Relaxed structures: R-3m ScAlCO(01-12) on P63/mmc WSe2(0001)

2 cells of ScAlCO(01-12) on 7 of WSe2(0001), with [2-1-10] along [11-20]; the film is strained by +3.9% and −4.7% in the plane and +0.6% along its normal. The learned potential PET-MAD placed the film on the substrate, for up to three pairs of terminations. DFT then relaxed up to 6 Å on each side of the interface, with the rest of the substrate held and the rest of the film rigid, and the same atoms of each slab alone.

The interface (32 Al, 32 C, 32 O, 32 Sc, 56 Se and 28 W atoms), relaxed in r2SCAN+rVV10:
212
Lattice="3.2993 0 0 -1.6497 20.001 0 0 0 61.44" pbc="T T F"
Se 1.656 0.946 6.927
Se 0.006 3.803 6.927
Se 1.656 6.66 6.927
Se 0.006 9.518 6.927
Se 1.656 12.375 6.927
Se 0.006 15.232 6.927
Se 1.656 18.089 6.927
W 0.004 1.898 8.59
W 1.653 4.755 8.59
W 0.004 7.613 8.59
W 1.653 10.47 8.59
W 0.004 13.327 8.59
W 1.653 16.185 8.59
W 0.004 19.042 8.59
Se 1.653 0.945 10.251
Se 0.004 3.803 10.251
Se 1.653 6.66 10.251
Se 0.004 9.517 10.251
Se 1.653 12.374 10.251
Se 0.004 15.232 10.251
Se 1.653 18.089 10.251
Se 0 1.905 13.566
Se 1.65 4.762 13.566
Se 0 7.619 13.566
Se 1.65 10.477 13.566
Se 0 13.334 13.566
Se 1.65 16.191 13.566
Se 0 19.049 13.566
W 1.65 0.952 15.233
W 0 3.81 15.233
W 1.65 6.667 15.233
W 0 9.524 15.233
W 1.65 12.382 15.233
W 0 15.239 15.233
W 1.65 18.096 15.233
Se 0 1.905 16.899
Se 1.65 4.762 16.899
Se 0 7.619 16.899
Se 1.65 10.477 16.899
Se 0 13.334 16.899
Se 1.65 16.191 16.899
Se 0 19.049 16.899
Se 1.65 0.952 20.108
Se 0 3.81 20.108
Se 1.65 6.667 20.108
Se 0 9.524 20.108
Se 1.65 12.382 20.108
Se 0 15.239 20.108
Se 1.65 18.096 20.108
W 0 1.905 21.774
W 1.65 4.762 21.774
W 0 7.619 21.774
W 1.65 10.477 21.774
W 0 13.334 21.774
W 1.65 16.191 21.774
W 0 19.049 21.774
Se 1.65 0.952 23.441
Se 0 3.81 23.441
Se 1.65 6.667 23.441
Se 0 9.524 23.441
Se 1.65 12.382 23.441
Se 0 15.239 23.441
Se 1.65 18.096 23.441
Se 1.644 10.46 26.626
Se -0.013 13.328 26.612
Se 1.631 16.197 26.635
Se -0.006 7.575 26.709
Se -0.039 19.068 26.724
Se -0.041 1.908 26.787
Se 1.623 4.73 26.777
W -0.004 9.539 28.306
W 1.638 12.379 28.28
W -0.016 15.219 28.289
W 1.604 0.947 28.441
W 1.642 6.659 28.402
W 1.611 18.05 28.351
W -0.032 3.807 28.462
Se 0.001 7.677 30.014
Se 1.646 10.505 29.96
Se -0.013 13.318 29.957
Se 1.633 16.12 29.983
Se -0.043 18.971 30.024
Se -0.045 1.889 30.124
Se 1.62 4.785 30.126
Al 0.148 8.23 32.656
Al -0.619 18.334 32.68
O 0.051 10.006 32.812
O 0.889 0.105 32.869
C 1.815 7.381 33.19
C 1.043 17.442 33.166
Sc -0.46 15.695 33.843
Sc 2.511 0.782 33.897
Sc 0.374 5.648 33.866
Sc 1.679 10.676 33.853
C 2.106 4.241 34.54
C 1.28 14.278 34.512
O 0.78 1.583 35.035
O -0.06 11.565 34.958
Al 1.884 7.68 35.197
Al 1.075 17.705 35.185
Al 0.494 3.338 35.316
Al -0.33 13.337 35.256
O 1.687 9.477 35.531
O 0.868 19.496 35.528
C -0.542 16.844 35.946
C 0.273 6.824 35.958
Sc -0.014 10.311 36.644
Sc 1.224 15.229 36.624
Sc 0.824 0.278 36.654
Sc 2.047 5.231 36.652
C 0.499 3.672 37.326
C -0.32 13.657 37.293
O 2.433 1.038 37.761
O 1.602 11.039 37.754
Al 0.285 7.189 37.955
Al -0.538 17.187 37.95
Al 2.184 2.804 38.109
Al 1.361 12.809 38.097
O 0.055 8.959 38.305
O -0.77 18.959 38.305
C 1.966 6.332 38.76
C 1.141 16.333 38.76
Sc 0.432 4.736 39.422
Sc 1.669 9.737 39.422
Sc -0.393 14.737 39.422
Sc 0.844 19.738 39.422
C 2.196 3.139 40.084
C 1.371 13.14 40.084
O 0.808 0.515 40.538
O -0.017 10.516 40.538
Al 1.975 6.663 40.754
Al 1.15 16.664 40.754
Al 0.58 2.296 40.887
Al -0.245 12.296 40.887
O 1.747 8.444 41.102
O 0.923 18.445 41.102
C 0.358 5.818 41.558
C -0.467 15.819 41.558
Sc 2.124 4.222 42.22
Sc 0.061 9.223 42.22
Sc 1.299 14.222 42.22
Sc -0.763 19.224 42.22
C 0.589 2.625 42.882
C -0.236 12.626 42.882
O 2.5 0.001 43.335
O 1.675 10.002 43.335
Al 0.367 6.149 43.552
Al -0.457 16.15 43.552
Al 2.272 1.782 43.685
Al 1.447 11.782 43.685
O 0.14 7.93 43.9
O -0.685 17.931 43.9
C 2.05 5.304 44.356
C 1.225 15.305 44.356
Sc 0.517 3.708 45.018
Sc 1.754 8.709 45.017
Sc -0.308 13.708 45.018
Sc 0.929 18.709 45.017
C 2.281 2.111 45.68
C 1.456 12.111 45.68
O 0.068 9.488 46.133
O -0.757 19.488 46.133
Al 2.059 5.635 46.35
Al 1.235 15.635 46.35
Al 0.665 1.268 46.483
Al -0.16 11.268 46.483
O 1.832 7.416 46.698
O 1.007 17.416 46.698
C 0.443 4.79 47.153
C -0.382 14.79 47.153
Sc 2.209 3.193 47.815
Sc 0.146 8.195 47.815
Sc 1.384 13.194 47.815
Sc -0.679 18.195 47.815
C 0.674 1.597 48.477
C -0.151 11.597 48.477
O 1.76 8.973 48.931
O 0.935 18.974 48.931
Al 0.452 5.121 49.147
Al -0.373 15.121 49.147
Al 2.357 0.753 49.28
Al 1.532 10.754 49.28
O 0.213 6.892 49.484
O -0.611 16.892 49.484
C 2.138 4.286 49.941
C 1.313 14.287 49.941
Sc 0.597 2.706 50.597
Sc 1.827 7.612 50.583
Sc -0.227 12.706 50.597
Sc 1.002 17.612 50.583
C 2.369 1.086 51.289
C 1.544 11.087 51.289
O 0.126 8.437 51.711
O -0.699 18.437 51.711
Al 0.754 0.235 52.033
Al 2.151 4.585 51.967
Al -0.071 10.235 52.033
Al 1.327 14.585 51.967
O 1.867 6.357 52.282
O 1.042 16.357 52.282
C 0.547 3.655 52.716
C -0.278 13.656 52.716
Sc 2.289 2.261 53.378
Sc 0.131 7.232 53.379
Sc 1.464 12.262 53.378
Sc -0.694 17.233 53.379
C 0.812 0.506 54.069
C -0.013 10.506 54.069
O 1.748 7.885 54.454
Al 1.65 9.655 54.532
O 0.923 17.885 54.454
Al 0.825 19.656 54.532

The strained slab of R-3m ScAlCO(01-12) alone (32 Al, 32 C, 32 O and 32 Sc atoms), relaxed in r2SCAN+rVV10:
128
Lattice="3.2993 0 0 -1.6497 20.001 0 0 0 35.84" pbc="T T F"
Al 0.158 8.292 7.018
Al -0.667 18.292 7.018
O 0.882 0.064 7.1
O 0.057 10.064 7.099
C 1.823 7.422 7.466
C 0.998 17.422 7.466
Sc 2.504 0.721 8.162
Sc 0.371 5.66 8.165
Sc 1.68 10.721 8.162
Sc -0.454 15.66 8.164
C 2.098 4.263 8.829
C 1.273 14.264 8.829
O 0.769 1.568 9.28
O -0.055 11.569 9.28
Al 1.886 7.692 9.493
Al 1.061 17.693 9.492
Al 0.491 3.332 9.587
Al -0.334 13.333 9.587
O 1.686 9.489 9.824
O 0.861 19.489 9.824
C 0.273 6.836 10.248
C -0.552 16.837 10.248
Sc 0.812 0.3 10.95
Sc 2.046 5.225 10.94
Sc -0.013 10.3 10.95
Sc 1.221 15.226 10.94
C 0.5 3.655 11.607
C -0.325 13.655 11.607
O 2.427 1.036 12.055
O 1.602 11.037 12.055
Al 0.283 7.187 12.252
Al -0.542 17.188 12.252
Al 2.183 2.804 12.407
Al 1.358 12.804 12.407
O 0.054 8.957 12.604
O -0.771 18.958 12.604
C 1.964 6.331 13.06
C 1.139 16.332 13.06
Sc 0.431 4.735 13.722
Sc 1.667 9.736 13.722
Sc -0.394 14.735 13.722
Sc 0.842 19.736 13.722
C 2.194 3.138 14.384
C 1.37 13.138 14.384
O 0.806 0.514 14.837
O -0.019 10.515 14.837
Al 1.973 6.662 15.054
Al 1.148 16.663 15.054
Al 0.579 2.295 15.187
Al -0.246 12.295 15.187
O 1.746 8.443 15.402
O 0.921 18.444 15.402
C 0.357 5.817 15.858
C -0.468 15.818 15.858
Sc 2.123 4.221 16.52
Sc 0.06 9.222 16.519
Sc 1.298 14.221 16.52
Sc -0.765 19.222 16.519
C 0.587 2.624 17.182
C -0.238 12.624 17.182
O 2.498 0 17.635
O 1.673 10 17.635
Al 0.366 6.148 17.852
Al -0.459 16.148 17.852
Al 2.27 1.78 17.985
Al 1.446 11.781 17.985
O 0.138 7.929 18.2
O -0.686 17.929 18.2
C 2.049 5.303 18.655
C 1.224 15.303 18.655
Sc 0.515 3.706 19.317
Sc 1.752 8.708 19.317
Sc -0.309 13.707 19.317
Sc 0.927 18.708 19.317
C 2.279 2.11 19.979
C 1.454 12.11 19.979
O 0.066 9.486 20.433
O -0.759 19.487 20.433
Al 2.058 5.633 20.649
Al 1.233 15.634 20.649
Al 0.663 1.266 20.782
Al -0.162 11.267 20.782
O 1.831 7.415 20.997
O 1.006 17.415 20.997
C 0.442 4.789 21.453
C -0.383 14.789 21.453
Sc 2.208 3.192 22.115
Sc 0.145 8.193 22.114
Sc 1.383 13.193 22.115
Sc -0.68 18.194 22.114
C 0.672 1.595 22.777
C -0.153 11.596 22.777
O 1.758 8.972 23.23
O 0.933 18.973 23.23
Al 0.451 5.119 23.447
Al -0.374 15.12 23.447
Al 2.355 0.752 23.58
Al 1.53 10.753 23.58
O 0.212 6.891 23.784
O -0.613 16.891 23.784
C 2.136 4.285 24.241
C 1.311 14.286 24.241
Sc 0.596 2.704 24.897
Sc 1.825 7.61 24.882
Sc -0.229 12.705 24.897
Sc 1 17.611 24.882
C 2.368 1.085 25.588
C 1.543 11.085 25.588
O 0.124 8.436 26.01
O -0.701 18.436 26.01
Al 0.753 0.233 26.333
Al 2.15 4.583 26.267
Al -0.072 10.234 26.333
Al 1.325 14.584 26.267
O 1.865 6.355 26.582
O 1.041 16.356 26.582
C 0.545 3.654 27.016
C -0.28 13.654 27.016
Sc 2.287 2.26 27.678
Sc 0.129 7.231 27.679
Sc 1.463 12.261 27.678
Sc -0.695 17.231 27.679
C 0.81 0.505 28.368
C -0.015 10.505 28.368
O 1.746 7.883 28.753
Al 1.648 9.654 28.832
O 0.922 17.884 28.753
Al 0.824 19.654 28.832
